Relaxed surfaces of SrSnSe2 (C2/m)

Miller indices refer to the conventional cell with roughly a = 14.5 Å, b = 4.4 Å, c = 7.6 Å, beta = 100.0°. A slab's termination, or an adsorbate's site, needn't be the most stable one. Unless it was free, the lattice is the bulk crystal's, which may come from another functional.

A (31-1) slab (16 Se, 8 Sn and 8 Sr atoms), relaxed in r2SCAN+rVV10:
32
Lattice="8.684 0 0 -4.34 8.6746 0 0 0 24.6907" pbc="T T F"
Sr 6.615 2.182 7.713
Se 0.086 8.66 7.698
Se 4.39 4.259 7.757
Se 0.073 4.361 7.78
Sr 2.281 6.456 7.81
Sn -1.963 6.611 7.754
Sn 2.454 2.258 7.886
Se -4.293 8.639 7.933
Se -2.015 6.499 10.462
Se 2.321 2.218 10.641
Sn -0.01 4.337 10.563
Sn 4.315 8.663 10.627
Se 6.695 2.184 10.713
Sr 4.442 0.009 10.77
Se 2.311 6.554 10.829
Sr 4.502 4.376 10.851
Sr 2.009 2.128 13.84
Sr 2.069 6.495 13.921
Se -0.14 8.626 13.862
Se -0.184 4.321 13.978
Se 4.19 4.287 14.049
Sn 6.521 2.168 14.127
Sn -2.144 6.517 14.063
Se 8.526 0.006 14.229
Sn 4.057 4.246 16.804
Se -2.22 6.541 16.758
Sr 4.23 0.049 16.881
Se 6.437 2.144 16.911
Se 2.121 2.246 16.933
Sn 4.134 8.569 16.936
Sr -0.104 4.323 16.978
Se 2.085 6.519 16.993

A (101) slab (16 Se, 8 Sn and 8 Sr atoms), relaxed in r2SCAN+rVV10:
32
Lattice="4.3379 0 0 0 17.3615 0 0 0 24.6774" pbc="T T F"
Se 0 8.662 7.708
Sr 2.169 10.829 7.706
Se 0 13.021 7.699
Se 0 4.359 7.808
Sn 2.169 6.618 7.798
Sr 2.169 15.243 7.818
Sn 2.169 2.475 7.911
Se 0 17.359 7.931
Se 2.169 6.619 10.536
Sn 0 12.987 10.612
Sn 0 17.268 10.606
Se 2.169 2.251 10.674
Se 2.169 11.004 10.716
Sr 0 4.442 10.823
Sr 0 8.769 10.797
Se 2.169 15.232 10.785
Sr 2.169 2.102 13.855
Se 0 8.673 13.892
Sr 2.169 15.136 13.881
Se 0 4.292 14.003
Se 0 12.901 13.961
Sn 2.169 6.637 14.071
Sn 2.169 10.917 14.065
Se 0 17.286 14.142
Se 2.169 6.546 16.747
Sn 0 4.068 16.766
Se 2.169 2.184 16.869
Sr 0 8.662 16.86
Sn 0 17.287 16.879
Se 2.169 10.884 16.979
Sr 0 13.076 16.972
Se 2.169 15.243 16.97

A (001) slab (16 Se, 8 Sn and 8 Sr atoms), relaxed in r2SCAN+rVV10 with the first 14 atoms held:
32
Lattice="7.5133 0 0 -2.5046 8.3065 0 0 0 30.214" pbc="T T F"
Se 1.263 2.646 12.321
Se 0.011 6.799 12.321
Sr 3.768 1.136 13.265
Sr 2.516 5.289 13.265
Se 5.06 3.791 14.231
Se 3.807 7.944 14.231
Sn 0.033 2.275 15.107
Sn -1.219 6.429 15.107
Se 2.519 0.759 16.025
Se 1.266 4.913 16.025
Sn 3.752 3.397 16.942
Sn 2.5 7.55 16.942
Se 6.239 1.881 17.818
Se 4.987 6.034 17.818
Sn 5.148 6.146 8.042
Se -0.17 4.762 8.589
Se 1.241 0.281 8.701
Sn 0.926 7.101 9.545
Sn 2.583 2.815 9.771
Se 4.86 1.58 10.497
Se 3.773 5.597 10.46
Sr -1.246 4.146 11.316
Sr 7.419 0.006 11.363
Sr 1.308 0.375 18.824
Sr 0.021 4.56 18.817
Se 1.368 7.17 19.63
Se 2.424 3.042 19.961
Sr 5.013 1.488 20.597
Sr 3.866 5.74 20.669
Se -0.018 0.126 21.594
Se 6.255 4.046 21.573
Sn 0.843 2.563 22.279

A (201) slab (24 Se, 12 Sn and 12 Sr atoms), relaxed in r2SCAN+rVV10 with the first 18 atoms held:
48
Lattice="8.6758 0 0 2.169 11.2811 0 0 0 29.5692" pbc="T T F"
Sn 4.338 2.497 12.423
Sn 8.676 2.497 12.423
Se 2.169 0.43 13.006
Se 6.507 0.43 13.006
Sn 2.169 9.644 13.59
Sn 6.507 9.644 13.59
Se 4.338 7.602 14.205
Se 8.676 7.602 14.205
Sr 2.169 5.458 14.792
Sr 6.507 5.458 14.792
Se 4.338 3.358 15.368
Se 8.676 3.358 15.368
Sr 2.169 1.257 15.944
Sr 6.507 1.257 15.944
Se 2.169 10.394 16.531
Se 6.507 10.394 16.531
Sn 4.338 8.353 17.146
Sn 8.676 8.353 17.146
Sn 2.186 7.627 7.919
Se 4.161 5.898 8.307
Se 8.861 5.926 8.309
Sn 2.166 4.054 8.911
Sn 6.525 3.583 9.11
Se 8.567 1.748 9.598
Se 4.451 1.776 9.589
Sr 8.654 10.912 10.115
Sr 4.366 11.031 10.08
Se 2.202 8.829 10.546
Se 6.474 8.905 10.753
Sr 4.365 6.751 11.181
Sr 8.649 6.77 11.179
Se 2.165 4.586 11.722
Se 6.513 4.555 11.762
Se 2.172 6.328 17.683
Se 6.502 6.232 17.768
Sn 4.429 4.203 18.358
Sn 8.584 4.193 18.361
Se 6.519 2.144 18.915
Se 2.154 2.134 19.032
Sr 6.536 11.266 19.456
Sr 10.81 11.253 19.485
Se 4.367 9.226 20.117
Se 8.644 9.203 20.132
Sr 2.175 7.136 20.545
Sr 6.499 7.042 20.657
Se 4.233 4.997 21.185
Se 8.779 5.007 21.186
Sn 2.161 3.344 21.589
